Relaxed structures: P6/mmm BaAg5(10-10) on Fm-3m ZrN(100)

3 cells of BaAg5(10-10) on 8 of ZrN(100), with [0001] along [001]; the film is strained by +4.8% and +0.9% in the plane and −2.6% along its normal. The learned potential PET-MAD placed the film on the substrate, for up to three pairs of terminations. DFT then relaxed up to 6 Å on each side of the interface, with the rest of the substrate held and the rest of the film rigid, and the same atoms of each slab alone.

The interface (45 Ag, 9 Ba, 48 N and 48 Zr atoms), relaxed in r2SCAN+rVV10:
150
Lattice="3.2387 3.2387 0 -12.9546 12.9546 0 0 0 40.32" pbc="T T F"
N -3.234 3.24 6.805
N 0.004 3.24 6.805
N -6.473 6.478 6.805
N -3.234 6.478 6.805
N -9.712 9.717 6.805
N -6.473 9.717 6.805
N -12.95 12.956 6.805
N -9.712 12.956 6.805
Zr -1.618 1.62 7.008
Zr 1.621 1.62 7.008
Zr -4.856 4.858 7.008
Zr -1.618 4.858 7.008
Zr -8.095 8.097 7.008
Zr -4.856 8.097 7.008
Zr -11.334 11.336 7.008
Zr -8.095 11.336 7.008
N -1.617 1.619 9.16
Zr 0 3.237 9.193
Zr 3.238 3.238 9.193
N -4.856 4.857 9.16
N -1.617 4.857 9.16
Zr -3.239 6.476 9.193
Zr 0 6.476 9.193
N -8.095 8.096 9.16
N -4.856 8.096 9.16
Zr -6.478 9.715 9.193
Zr -3.239 9.715 9.193
N -11.333 11.335 9.16
N -8.095 11.335 9.16
Zr -9.716 12.954 9.193
Zr -6.478 12.954 9.193
N -11.333 14.573 9.16
N 0 0 11.47
Zr -1.619 1.619 11.47
Zr 1.619 1.619 11.47
N -3.239 3.239 11.47
N 0 3.239 11.47
Zr -4.858 4.858 11.47
Zr -1.619 4.858 11.47
N -6.477 6.477 11.47
N -3.239 6.477 11.47
Zr -8.097 8.097 11.47
Zr -4.858 8.097 11.47
N -9.716 9.716 11.47
N -6.477 9.716 11.47
Zr -11.335 11.335 11.47
Zr -8.097 11.335 11.47
N -9.716 12.955 11.47
Zr 0 0 13.76
N -1.619 1.619 13.76
N 1.619 1.619 13.76
Zr -3.239 3.239 13.76
Zr 0 3.239 13.76
N -4.858 4.858 13.76
N -1.619 4.858 13.76
Zr -6.477 6.477 13.76
Zr -3.239 6.477 13.76
N -8.097 8.097 13.76
N -4.858 8.097 13.76
Zr -9.716 9.716 13.76
Zr -6.477 9.716 13.76
N -11.335 11.335 13.76
N -8.097 11.335 13.76
Zr -9.716 12.955 13.76
Zr -4.858 4.858 16.026
Zr -1.622 4.863 16.044
Zr -8.104 8.105 16.011
Zr -4.862 8.1 16.013
Zr -8.103 11.343 16.032
Zr -1.616 1.619 16.052
Zr 1.621 1.621 16.064
N -3.241 3.243 16.145
N -6.482 6.482 16.088
N -3.241 6.48 16.143
N -9.719 9.721 16.127
N -6.482 9.721 16.136
Zr -11.341 11.344 16.053
N -0.001 0.005 16.182
N 0 3.241 16.152
N -9.72 12.961 16.153
N -1.623 1.628 18.237
N -4.872 8.111 18.236
N -4.865 4.865 18.274
N -1.649 4.891 18.293
N -8.099 8.1 18.275
Zr -9.673 9.677 18.348
Zr -6.474 9.713 18.345
Zr -3.268 9.743 18.274
N -11.336 11.341 18.252
N -8.075 11.317 18.276
N -11.33 14.575 18.335
Zr -3.276 3.279 18.378
Zr -0.009 3.254 18.409
Zr -3.267 6.506 18.361
Zr -9.702 12.946 18.406
Zr 0 0.005 18.467
Ag -1.84 1.868 20.582
Ag -10.936 10.963 20.6
Ag -1.377 4.652 21.001
Ag -6.123 6.18 20.962
Ag -8.077 11.353 20.955
Ag 0.71 2.557 21.33
Ag -5.671 8.963 21.285
Ag -3.522 6.811 21.416
Ag -10.172 13.438 21.417
Ag -8.527 8.573 21.474
Ag -4.019 4.062 21.698
Ag -12.843 12.872 21.87
Ag -6.903 10.185 23.531
Ba -2.025 2.063 23.668
Ag -2.442 5.723 23.673
Ba -10.588 10.631 23.656
Ag -11.21 14.487 23.766
Ba -6.358 6.411 23.864
Ag -4.163 4.204 25.321
Ag -8.481 8.522 25.321
Ag -12.8 12.84 25.321
Ag 0.694 2.589 26.158
Ag -1.467 4.752 26.17
Ag -3.624 6.907 26.158
Ag -5.785 9.07 26.17
Ag -7.942 11.225 26.158
Ag -10.103 13.389 26.17
Ag -2.004 2.044 27.004
Ag -6.322 6.363 27.004
Ag -10.64 10.681 27.004
Ag -0.386 3.666 28.617
Ba -4.16 4.21 28.619
Ag -4.704 7.984 28.617
Ba -8.478 8.529 28.619
Ag -9.022 12.302 28.617
Ba -12.796 12.847 28.619
Ag -2.007 2.046 30.242
Ag -6.326 6.364 30.242
Ag -10.644 10.683 30.242
Ag 0.672 2.609 31.08
Ag -1.446 4.728 31.072
Ag -3.646 6.927 31.08
Ag -5.765 9.046 31.072
Ag -7.964 11.245 31.08
Ag -10.083 13.364 31.072
Ag -4.165 4.203 31.857
Ag -8.483 8.521 31.857
Ag -12.802 12.839 31.857
Ag -2.541 5.825 33.439
Ag -6.859 10.143 33.439
Ag -11.178 14.461 33.439
Ba -1.996 2.05 33.548
Ba -6.314 6.368 33.548
Ba -10.632 10.686 33.548

The strained slab of P6/mmm BaAg5(10-10) alone (45 Ag and 9 Ba atoms), relaxed in r2SCAN+rVV10:
54
Lattice="3.2387 3.2387 0 -12.9546 12.9546 0 0 0 25.92" pbc="T T F"
Ag -2.027 2.081 6.464
Ag -6.345 6.399 6.464
Ag -10.664 10.717 6.464
Ag 0.621 2.671 7.199
Ag -1.437 4.729 7.199
Ag -3.697 6.989 7.199
Ag -5.755 9.048 7.199
Ag -8.015 11.308 7.199
Ag -10.073 13.366 7.199
Ag -4.186 4.24 7.745
Ag -8.505 8.558 7.745
Ag -12.823 12.877 7.745
Ba -2.024 2.084 9.579
Ag -2.567 5.859 9.555
Ba -6.342 6.402 9.579
Ag -6.885 10.177 9.555
Ba -10.66 10.72 9.579
Ag -11.204 14.495 9.555
Ag -4.186 4.239 11.192
Ag -8.504 8.557 11.192
Ag -12.822 12.875 11.192
Ag 0.671 2.623 12.028
Ag -1.489 4.787 12.04
Ag -3.647 6.942 12.028
Ag -5.808 9.105 12.04
Ag -7.965 11.26 12.028
Ag -10.126 13.423 12.04
Ag -2.026 2.079 12.874
Ag -6.345 6.397 12.874
Ag -10.663 10.716 12.874
Ag -0.409 3.7 14.488
Ba -4.183 4.245 14.489
Ag -4.727 8.019 14.488
Ba -8.501 8.563 14.489
Ag -9.045 12.337 14.488
Ba -12.819 12.882 14.489
Ag -2.03 2.081 16.112
Ag -6.348 6.399 16.112
Ag -10.667 10.717 16.112
Ag -1.469 4.763 16.942
Ag -5.787 9.081 16.942
Ag -10.106 13.399 16.942
Ag 0.649 2.643 16.951
Ag -3.669 6.962 16.951
Ag -7.987 11.28 16.951
Ag -4.188 4.237 17.727
Ag -8.506 8.556 17.727
Ag -12.824 12.874 17.727
Ag -2.564 5.86 19.309
Ag -6.882 10.178 19.309
Ag -11.201 14.496 19.309
Ba -2.019 2.085 19.418
Ba -6.337 6.403 19.418
Ba -10.655 10.721 19.418

The interface (45 Ag, 9 Ba, 48 N and 48 Zr atoms), relaxed in r2SCAN+rVV10:
150
Lattice="3.2387 3.2387 0 -12.9546 12.9546 0 0 0 40.32" pbc="T T F"
N -3.234 3.24 6.505
N 0.004 3.24 6.505
N -6.473 6.478 6.505
N -3.234 6.478 6.505
N -9.712 9.717 6.505
N -6.473 9.717 6.505
N -12.95 12.956 6.505
N -9.712 12.956 6.505
Zr -1.618 1.62 6.709
Zr 1.621 1.62 6.709
Zr -4.856 4.858 6.709
Zr -1.618 4.858 6.709
Zr -8.095 8.097 6.709
Zr -4.856 8.097 6.709
Zr -11.334 11.336 6.709
Zr -8.095 11.336 6.709
N -1.617 1.619 8.86
Zr 0 3.237 8.893
Zr 3.238 3.238 8.893
N -4.856 4.857 8.86
N -1.617 4.857 8.86
Zr -3.239 6.476 8.893
Zr 0 6.476 8.893
N -8.095 8.096 8.86
N -4.856 8.096 8.86
Zr -6.478 9.715 8.893
Zr -3.239 9.715 8.893
N -11.333 11.335 8.86
N -8.095 11.335 8.86
Zr -9.716 12.954 8.893
Zr -6.478 12.954 8.893
N -11.333 14.573 8.86
N 0 0 11.17
Zr -1.619 1.619 11.17
Zr 1.619 1.619 11.17
N -3.239 3.239 11.17
N 0 3.239 11.17
Zr -4.858 4.858 11.17
Zr -1.619 4.858 11.17
N -6.477 6.477 11.17
N -3.239 6.477 11.17
Zr -8.097 8.097 11.17
Zr -4.858 8.097 11.17
N -9.716 9.716 11.17
N -6.477 9.716 11.17
Zr -11.335 11.335 11.17
Zr -8.097 11.335 11.17
N -9.716 12.955 11.17
Zr 0 0 13.46
N -1.619 1.619 13.46
N 1.619 1.619 13.46
Zr -3.239 3.239 13.46
Zr 0 3.239 13.46
N -4.858 4.858 13.46
N -1.619 4.858 13.46
Zr -6.477 6.477 13.46
Zr -3.239 6.477 13.46
N -8.097 8.097 13.46
N -4.858 8.097 13.46
Zr -9.716 9.716 13.46
Zr -6.477 9.716 13.46
N -11.335 11.335 13.46
N -8.097 11.335 13.46
Zr -9.716 12.955 13.46
N 0.001 0.001 15.733
Zr -1.623 1.624 15.707
Zr 1.617 1.624 15.717
Zr -1.612 4.852 15.723
Zr -4.857 8.095 15.724
Zr -11.33 11.331 15.719
Zr -8.102 11.341 15.726
N -3.242 3.243 15.779
N 0.003 3.238 15.813
N -3.238 6.476 15.818
Zr -1.626 8.102 15.755
N -9.713 9.713 15.805
N -6.477 9.715 15.819
Zr -4.855 11.331 15.766
N -9.721 12.96 15.814
N -6.478 6.478 15.852
Zr -0.007 0.013 17.849
Zr -3.199 3.202 17.924
N -4.858 8.097 17.938
N -1.61 1.611 17.98
N -1.619 4.862 18.021
Zr -3.254 6.489 18.004
Zr -6.466 9.702 17.987
Zr -9.762 9.762 17.977
N -8.098 11.338 17.999
N -8.12 14.597 18.015
N 1.622 1.625 18.054
Zr 0.004 3.237 18.084
N -1.598 8.072 18.104
Zr -3.226 9.701 18.111
N -4.872 11.346 18.132
Zr -9.718 12.956 18.062
Ag -4.699 7.883 20.767
Ag -0.358 3.533 21.029
Ba -1.05 7.475 21.031
Ba -5.197 11.64 21.048
Ag -9.131 12.308 20.979
Ba -9.54 15.921 21.073
Ag -3.118 9.541 22.487
Ag 1.19 5.223 22.635
Ag -7.392 13.808 22.608
Ag 0.673 2.499 23.445
Ag -1.523 4.7 23.399
Ag -3.672 6.857 23.378
Ag -5.794 8.981 23.366
Ag -7.944 11.126 23.395
Ag -10.122 13.297 23.458
Ag -0.971 7.388 24.301
Ag -5.261 11.68 24.313
Ag -9.59 16.004 24.302
Ba 1.207 5.218 25.898
Ag -2.575 5.753 25.897
Ba -3.111 9.536 25.898
Ag -6.894 10.071 25.897
Ba -7.429 13.854 25.898
Ag -11.212 14.389 25.897
Ag -0.955 7.37 27.512
Ag -5.273 11.688 27.512
Ag -9.591 16.007 27.512
Ag 0.664 2.516 28.349
Ag -3.655 6.835 28.349
Ag -7.973 11.153 28.349
Ag -1.497 4.68 28.36
Ag -5.815 8.998 28.36
Ag -10.133 13.317 28.36
Ag 1.205 5.211 29.195
Ag -3.113 9.529 29.195
Ag -7.432 13.847 29.195
Ag -0.414 3.592 30.808
Ba -0.953 7.373 30.762
Ag -4.732 7.91 30.808
Ba -5.271 11.691 30.762
Ag -9.05 12.228 30.808
Ba -9.589 16.009 30.762
Ag 1.204 5.212 32.585
Ag -3.114 9.531 32.585
Ag -7.432 13.849 32.585
Ag 0.714 2.463 33.151
Ag -1.543 4.721 33.151
Ag -3.605 6.781 33.151
Ag -5.861 9.039 33.151
Ag -7.923 11.1 33.151
Ag -10.18 13.357 33.151
Ag -0.955 7.368 33.885
Ag -5.273 11.687 33.885
Ag -9.591 16.005 33.885

The strained slab of P6/mmm BaAg5(10-10) alone (45 Ag and 9 Ba atoms), relaxed in r2SCAN+rVV10:
54
Lattice="3.2387 3.2387 0 -12.9546 12.9546 0 0 0 26.88" pbc="T T F"
Ba -0.962 7.381 6.936
Ba -5.276 11.706 6.933
Ba -9.593 16.013 6.935
Ag -0.424 3.603 7.055
Ag -4.74 7.921 7.056
Ag -9.057 12.238 7.057
Ag 1.198 5.22 8.651
Ag -3.122 9.541 8.652
Ag -7.437 13.857 8.655
Ag 0.68 2.5 9.415
Ag -1.525 4.705 9.416
Ag -3.636 6.817 9.415
Ag -5.844 9.025 9.415
Ag -7.954 11.135 9.417
Ag -10.164 13.344 9.414
Ag -0.963 7.381 10.275
Ag -5.28 11.699 10.274
Ag -9.6 16.018 10.275
Ba 1.201 5.227 11.918
Ag -2.582 5.761 11.916
Ba -3.117 9.545 11.918
Ag -6.9 10.08 11.916
Ba -7.435 13.863 11.918
Ag -11.218 14.398 11.916
Ag -0.961 7.379 13.532
Ag -5.279 11.697 13.532
Ag -9.598 16.015 13.532
Ag 0.657 2.525 14.368
Ag -1.503 4.689 14.38
Ag -3.661 6.843 14.368
Ag -5.822 9.007 14.38
Ag -7.979 11.162 14.368
Ag -10.14 13.325 14.38
Ag 1.198 5.22 15.214
Ag -3.12 9.538 15.214
Ag -7.438 13.856 15.214
Ag -0.42 3.601 16.828
Ba -0.959 7.382 16.782
Ag -4.738 7.919 16.828
Ba -5.277 11.7 16.782
Ag -9.056 12.237 16.828
Ba -9.595 16.018 16.782
Ag 1.198 5.221 18.605
Ag -3.12 9.539 18.605
Ag -7.439 13.858 18.605
Ag 0.707 2.472 19.171
Ag -1.55 4.73 19.171
Ag -3.611 6.79 19.171
Ag -5.868 9.048 19.171
Ag -7.929 11.108 19.171
Ag -10.186 13.366 19.171
Ag -0.961 7.377 19.905
Ag -5.279 11.695 19.905
Ag -9.598 16.014 19.905
